Relaxed structures: amorphous As24Ge11.5Sb10Se54.5

A learned potential made each cell by melting and quenching, and set its density. DFT then relaxed only the atoms.

A cell of the glass (As20Ge9Sb8Se44), relaxed in r2SCAN-D3:
81
Lattice="13.5242 0 0 0 13.5242 0 0 0 13.5242" pbc="T T T"
Se 3.275 10.451 0.103
As 4.016 2.899 0.24
As 10.461 6.886 0.278
Sb 1.267 2.243 0.508
Se 13.004 10.508 0.468
As 5.147 5.058 0.787
Se 11.909 0.27 1.037
Ge 8.521 12.69 1.142
Se 7.58 2.066 1.227
Sb 7.526 9.098 1.192
As 9.635 3.447 1.418
As 3.408 9.081 2.109
Se 0.819 6.339 2.193
Se 8.427 6.619 2.667
Se 9.252 10.217 2.787
As 4.604 0.875 2.928
As 1.898 12.053 2.887
Se 4.71 5.912 2.954
As 5.162 10.604 2.987
Sb 12.009 5.744 3.355
Se 1.58 9.786 3.485
As 6.932 1.688 3.602
Ge 2.458 5.655 3.738
Se 1.827 3.361 3.805
Se 7.619 12.906 3.856
Se 0.152 13.26 3.93
Ge 9.388 8.185 4.083
As 10.02 13.45 4.09
As 3.992 12.368 4.242
Se 11.734 8.087 4.392
Ge 3.71 2.249 4.757
Se 5.857 9.276 4.807
Ge 12.244 2.386 4.856
Se 9.691 2.09 4.96
Se 5.227 3.817 5.697
Se 12.367 4.716 5.663
Se 2.29 6.869 5.772
Se 10.518 11.911 5.939
Ge 12.771 12.706 6.112
Se 8.406 8.283 6.275
Se 2.829 0.836 6.487
Sb 4.774 7.413 6.499
Se 7 0.629 7.094
Se 12.681 1.321 7.123
Se 0.463 10.953 7.201
As 9.804 6.586 7.268
As 7.061 11.741 7.28
Se 8.29 4.672 7.389
As 2.036 2.868 7.593
Sb 4.326 11.426 7.601
Sb 4.621 3.221 8.167
As 12.066 9.831 8.189
Se 13.109 7.646 8.362
Se 4.299 8.967 8.506
Se 3.936 5.629 8.982
Se 11.553 4.353 9.329
As 9.683 1.574 9.444
As 7.305 0.737 9.502
Se 9.433 7.523 9.494
As 9.175 4.031 9.568
Se 7.842 11.899 9.571
Se 1.675 2.304 9.89
Ge 11.587 6.665 9.947
Sb 1.769 13.22 9.864
Se 4.302 12.565 9.952
Se 1.245 10.075 10.717
As 12.35 10.182 10.661
Se 11.991 12.578 10.731
Sb 5.635 5.526 10.951
Se 5.049 3.007 11.657
Se 9.357 1.429 11.838
Se 12.327 7.008 12.163
Se 1.758 13.458 12.577
Se 12.97 3.452 12.656
Se 4.196 6.65 12.77
Se 9.201 8.618 12.766
Ge 13.013 12.573 12.882
Se 9.245 4.904 13.031
As 1.314 9.244 12.987
Ge 11.074 2.153 13.359
Se 6.933 11.511 13.454

A cell of the glass (As18Ge9Sb8Se42), relaxed in r2SCAN-D3:
77
Lattice="13.3043 0 0 0 13.3043 0 0 0 13.3043" pbc="T T T"
As 9.837 1.109 0.308
Se 0.232 12.448 0.501
Ge 12.961 7.396 0.614
Ge 6.356 0.131 0.803
Se 6.701 4.962 0.98
Se 9.415 11.101 1.248
Se 1.857 7.959 1.262
As 2.514 1.649 1.717
Se 11.583 2.082 1.68
Se 8.118 1.267 2.025
Se 3.323 3.93 2.229
Se 3.551 11.525 2.268
As 6.006 3.202 2.366
As 12.598 0.047 2.512
As 4.532 0.387 2.548
Se 11.499 7.268 2.46
Se 7.211 8.342 2.459
Ge 8.396 10.249 3.21
As 5.087 8.316 3.545
Sb 12.151 9.562 3.458
Se 1.168 1.15 3.643
Ge 4.829 10.716 4.122
As 1.355 5.973 4.18
Se 6.917 11.854 4.174
As 12.647 4.505 4.335
Se 6.675 4.059 4.408
As 3.462 4.682 4.557
Se 10.012 9.858 4.891
Se 10.78 1.635 5.5
Se 11.14 5.971 5.493
Se 0.461 9.25 5.503
Sb 5.84 1.742 5.678
Se 5.561 7.589 5.769
Se 3.356 2.663 5.862
As 1.247 7.151 6.331
As 3.642 11.055 6.311
As 0.392 3.879 6.48
As 9.296 0.357 6.851
Ge 5.233 9.432 7.244
As 12.094 2.256 7.409
As 12.614 5.94 7.369
Se 4.459 13.001 7.387
Se 0.499 0.585 7.587
Se 6.378 2.854 7.942
Se 7.328 10.627 7.853
Se 10.586 11.953 7.978
Se 8.046 7.164 8.088
Se 10.096 4.037 8.828
Se 11.402 8.836 8.846
Sb 8.592 1.91 8.994
Se 4.351 8.227 9.035
As 12.625 12.47 9.19
Sb 6.565 12.535 9.573
Ge 8.591 5.609 9.741
Sb 8.661 9.058 9.782
Sb 2.879 2.457 9.913
Se 0.544 3.644 9.878
Se 1.717 7.083 10.518
Se 6.527 4.88 10.628
As 11.814 7.335 10.583
Se 11.589 0.691 10.707
Ge 5.873 8.999 10.766
Se 2.196 0.199 11.02
Se 4.965 11.289 11.122
Se 8.564 12.055 11.421
Ge 1.349 5.057 11.614
Se 9.486 6.894 11.558
Se 5.941 1.572 12.174
Se 3.298 3.824 12.153
Sb 2.516 8.917 12.243
Sb 0.273 1.311 12.324
Se 12.226 8.979 12.309
Se 9.606 3.238 12.47
Ge 7.253 3.551 12.451
Se 4.859 7.992 12.717
As 7.305 11.185 13.237
Se 12.932 5.105 13.253

A cell of the glass (As20Ge9Sb8Se44), relaxed in r2SCAN-D3:
81
Lattice="13.5242 0 0 0 13.5242 0 0 0 13.5242" pbc="T T T"
Se 3.553 7.764 0.077
As 1.621 9.123 0.48
Se 2.926 11.564 1.297
Se 8.938 3.372 1.383
Sb 11.573 13.388 1.437
As 9.064 5.743 1.471
Ge 12.607 7.09 1.451
Se 6.791 11.936 1.478
Se 4.776 1.246 1.675
Se 12.583 2.276 1.657
Se 11.857 9.386 1.677
Se 6.758 5.975 2.218
Ge 3.521 7.294 2.409
Se 8.438 9.319 2.422
Se 1.296 8.148 2.786
Se 3.92 5.043 2.903
Sb 4.775 12.539 2.992
As 1.644 4.221 3.143
Se 12.949 12.443 3.414
Ge 6.945 7.876 3.601
As 10.522 8.534 3.566
Ge 9.387 3.221 3.732
Se 4.776 8.822 3.776
Ge 9.219 11.587 3.756
As 9.831 0.843 4.067
Se 2.518 2.228 4.074
Se 11.414 4.42 4.094
Sb 12.332 0.842 5.086
As 7.516 4.111 5.102
Se 1.041 5.335 5.221
Se 6.504 1.941 5.264
Se 10.621 10.137 5.255
Se 7.415 11.96 5.416
Se 7.722 7.718 5.8
Se 1.985 12.379 5.83
As 8.342 0.564 6.064
Ge 11.082 4.753 6.415
Sb 1.464 3.119 6.495
Se 11.376 7.1 6.517
As 5.66 6.743 6.599
As 3.905 11.291 6.775
Se 8.905 4.034 7.08
Se 2.833 9.216 7.106
Sb 0.58 10.651 7.215
Se 11.864 12.839 7.164
Se 12.571 3.803 7.974
As 3.584 3.937 8.053
Se 6.709 6.226 8.645
Se 2.849 6.121 8.686
As 10.74 7.258 8.815
Se 9.708 9.452 8.829
Se 3.654 12.262 9.048
Se 9.965 1.852 9.197
Sb 12.405 1.039 9.289
Se 13.007 7.938 9.266
As 1.382 11.878 9.577
Se 2.629 2.368 9.701
Se 7.709 12.187 9.757
Se 6.404 1.83 10.043
Ge 4.775 6.753 10.009
Se 4.844 9.153 10.217
Ge 6.802 4.139 10.328
As 8.364 8.724 10.67
Se 1.633 9.798 10.9
Sb 8.583 0.746 11.049
Se 11.687 12.714 11.201
As 1.715 3.931 11.256
As 12.827 9.186 11.277
Se 8.964 4.405 11.393
Se 12.858 3.225 11.49
Se 5.081 5.142 11.741
As 7.922 10.896 11.751
Se 9.967 7.895 12.306
As 5.731 9.876 12.388
Sb 4.018 12.007 12.5
As 8.241 6.272 12.704
Se 0.164 7.351 12.704
As 13.373 12.853 12.917
Ge 0.183 1.777 13.192
Se 2.395 2.652 13.197
As 6.004 0.095 13.466

A cell of the glass (As18Ge9Sb8Se43), relaxed in r2SCAN-D3:
78
Lattice="13.3657 0 0 0 13.3657 0 0 0 13.3657" pbc="T T T"
As 9.371 10.398 0.342
As 4.217 11.765 0.378
Se 11.735 9.866 0.547
Sb 8.19 4.111 0.571
As 4.036 8.075 0.785
Se 0.04 6.331 0.882
Ge 11.384 7.537 1.058
Se 7.078 1.851 1.196
Se 12.944 1.39 1.551
Ge 1.403 13.301 1.896
Se 2.196 9.098 1.991
Se 10.252 3.87 2.18
Se 3.515 1.051 2.368
Se 5.587 9.04 2.382
Se 7.072 5.646 2.509
Se 3.564 5.035 2.562
As 3.876 10.693 2.671
Se 10.497 7.6 3.243
Sb 1.318 4.158 3.419
Ge 9.211 5.575 3.443
Se 10.553 13.012 3.574
Se 6.708 12.226 3.678
As 11.897 11.094 3.845
Se 0.784 11.983 3.837
As 3.192 6.981 4.089
Ge 4.97 0.464 4.23
Se 5.986 2.593 4.42
Se 0.884 6.509 4.517
Ge 8.686 12.597 5.095
Se 11.493 2.404 5.203
Se 2.09 3.03 5.642
Se 9.034 5.297 5.792
Se 2.431 9.231 5.841
Ge 4.374 3.574 5.886
Se 3.572 13.033 5.948
Sb 11.619 4.861 6.068
Se 6.036 7.327 6.175
Se 9.13 10.471 6.167
As 4.041 5.974 6.283
As 11.5 10.62 6.537
Se 12.026 8.31 6.607
As 8.248 1.04 6.79
Sb 4.743 9.451 6.985
Se 0.373 0.454 7.428
Ge 11.763 1.783 7.504
Ge 4.776 0.398 7.863
Sb 1.001 8.106 7.893
Se 6.897 12.728 7.885
Se 4.911 2.768 8.084
As 9.912 0.54 8.505
Se 12.041 3.976 8.48
Se 0.832 10.473 8.979
As 11.991 11.319 8.959
Sb 4.697 6.044 9.206
Se 9.333 8.27 9.336
Se 3.826 8.525 9.279
Sb 1.693 1.485 9.43
Se 2.306 5.065 9.429
Se 3.497 12.908 9.654
Ge 9.015 2.74 9.887
Se 12.961 6.954 10.539
As 10.99 9.578 10.468
Se 6.806 2.013 10.806
As 7.456 8.544 10.757
Se 7.36 10.93 10.861
Se 13.093 0.772 10.967
As 9.581 11.413 11.471
As 2.614 5.201 11.821
Se 4.929 5.598 11.884
Se 9.976 2.172 12.203
As 0.963 7.421 12.249
Se 4.297 9.767 12.436
As 7.943 0.857 12.546
Sb 13.197 2.708 12.679
Se 2.46 2.94 12.656
Se 9.995 6.735 12.689
As 8.188 8.229 13.131
Se 1.877 12.177 13.259

A cell of the glass (As20Ge10Sb8Se45), relaxed in r2SCAN-D3:
83
Lattice="13.6315 0 0 0 13.6315 0 0 0 13.6315" pbc="T T T"
Se 6.719 0.34 0.23
As 10.536 5.551 0.222
Se 3.455 5.306 0.94
As 5.302 6.833 0.917
Se 10.806 13.589 1.052
Se 12.796 5.974 1.173
Se 9.534 7.589 1.155
Se 3.598 11.404 1.281
As 0.505 0.917 1.392
Se 12.72 9.894 1.676
Sb 11.813 2.268 1.769
Se 2.35 2.384 2.045
As 6.884 5.243 2.121
Sb 2.269 9.499 2.334
Sb 11.564 7.657 2.749
Se 8.444 2.363 2.798
Se 7.794 11.415 2.759
Se 4.426 7.828 3.044
As 3.264 5.652 3.346
As 5.149 4.023 3.423
Se 0.719 13.217 3.413
Ge 2.584 0.984 3.94
As 9.29 12.808 4.024
Se 4.799 0.135 4.127
As 7.474 6.516 4.232
Se 9.656 5.625 4.671
As 10.923 11.046 4.736
Ge 8.553 3.447 4.789
As 7.286 10.202 4.779
Sb 11.546 1.482 5.102
Se 13.184 3.513 5.101
Se 9.479 9.219 5.159
Se 0.502 8.171 5.329
Se 2.738 11.345 5.268
As 6.441 4.581 5.468
As 0.524 10.544 5.695
As 7.59 12.447 5.796
Se 2.404 1.792 6.165
Ge 4.383 0.51 6.489
Se 9.595 2.25 6.567
Se 4.033 8.225 6.571
Se 2.119 5.155 7.037
Ge 10.981 11.939 7.041
Se 12.517 0.139 7.091
Ge 1.862 7.471 7.137
Ge 13.535 4.244 7.322
As 3.881 11.785 7.408
Se 6.149 1.591 7.613
Se 7.188 8.522 7.637
Se 8.758 12.204 7.832
Ge 5.526 3.987 8.035
Se 11.877 5.743 7.999
Ge 0.546 10.501 8.171
As 5.27 7.362 8.442
Se 7.808 4.606 8.805
Se 11.899 10.64 8.819
Se 2.005 12.313 8.808
Se 0.325 2.548 9.004
Se 1.063 8.397 9.153
As 8.406 8.566 9.651
As 2.044 3.895 10.13
Se 4.513 8.827 10.318
Sb 11.928 4.591 10.374
Se 6.155 12.132 10.477
Se 9.451 0.511 10.822
Ge 6.659 9.776 10.775
Sb 7.442 5.741 11.118
As 4.992 2.835 11.267
Se 0.607 5.475 11.267
Se 4.829 5.241 11.544
Se 10.676 6.542 11.638
Se 2.684 2.324 11.868
Ge 7.796 12.938 12.011
Se 0.381 11.144 12.169
Sb 11.63 0.337 12.25
Se 8.192 3.493 12.516
Sb 2.949 10.695 12.451
Se 12.314 2.812 12.866
Se 8.926 11.006 12.863
Se 7.041 9.625 13.144
As 13.315 9.038 13.154
As 6.189 2.668 13.472
Se 2.086 8.341 13.496

A cell of the glass (As20Ge9Sb8Se44), relaxed in r2SCAN-D3:
81
Lattice="13.5242 0 0 0 13.5242 0 0 0 13.5242" pbc="T T T"
Se 9.21 2.765 0.023
Se 2.143 13.395 0.046
Se 0.746 5.902 0.341
Ge 10.174 0.588 0.408
Se 11.729 9.081 0.502
Sb 6.229 8.86 0.741
As 6.688 0.278 0.983
Se 6.917 6.283 1.04
As 11.029 7.013 1.502
As 1.049 9.136 1.529
Se 5.336 11.92 1.552
Se 3.125 3.491 1.79
As 12.265 3.988 1.975
Se 0.504 11.444 2.052
As 8.323 3.202 2.229
Se 13.279 1.742 2.265
Ge 1.804 5.431 2.343
As 9.344 8.326 2.755
Se 10.196 11.549 2.797
As 10.477 0.413 2.878
Se 8.051 0.874 3.146
As 3.634 6.925 3.103
As 7.497 6.8 3.335
Se 2.743 9.173 3.303
Se 6.128 8.785 3.405
Se 10.245 3.818 3.5
As 3.982 12.496 3.614
Ge 12.368 11.106 3.689
Se 13.464 4.975 3.809
Se 4.548 1.281 4.073
Se 12.54 8.728 4.401
As 10.176 8.123 5.1
Se 3.375 6.013 5.33
Se 5.389 11.615 5.343
Se 7.159 3.47 5.688
Se 9.109 10.088 5.848
Se 12.776 12.07 5.83
As 5.33 6.991 6.347
Se 11.28 4.978 6.423
Sb 5.214 0.451 6.459
Ge 13.303 9.843 6.458
Se 8.578 0.146 6.82
As 9.149 2.517 6.881
Sb 13.256 3.506 7.11
Se 1.947 9.158 7.082
Se 2.691 0.204 7.286
Ge 6.121 4.867 7.279
Se 4.241 3.82 8.285
Se 12.218 8.937 8.363
Sb 8.965 9.515 8.426
Se 4.588 7.754 8.481
Se 11.781 1.831 8.559
Se 6.747 10.889 8.691
As 3.138 11.889 8.724
Se 0.257 5.158 9.017
As 7.849 5.391 8.96
Sb 11.219 5.756 8.975
As 8.379 2.991 9.206
Ge 0.902 9.486 9.283
Sb 8.136 12.986 9.309
Se 10.266 11.497 9.459
Se 0.917 11.839 9.667
Sb 4.057 5.67 10.034
As 10.702 3.304 10.087
Se 1.508 1.775 10.316
Se 4.513 12.701 10.58
Se 6.522 5.549 10.936
Se 1.364 8.191 11.174
Ge 3.209 0.829 11.646
Se 11.904 6.383 11.742
As 11.351 8.715 11.679
Se 8.949 8.399 11.786
As 0.773 3.266 12.065
Se 4.714 2.495 12.293
Se 11.944 0.087 12.483
Sb 9.456 6.132 12.943
Ge 2.495 9.824 12.869
As 2.98 4.143 13.012
Se 8.391 12.609 13.303
Se 4.023 7.889 13.417
Ge 0.277 1.327 13.502
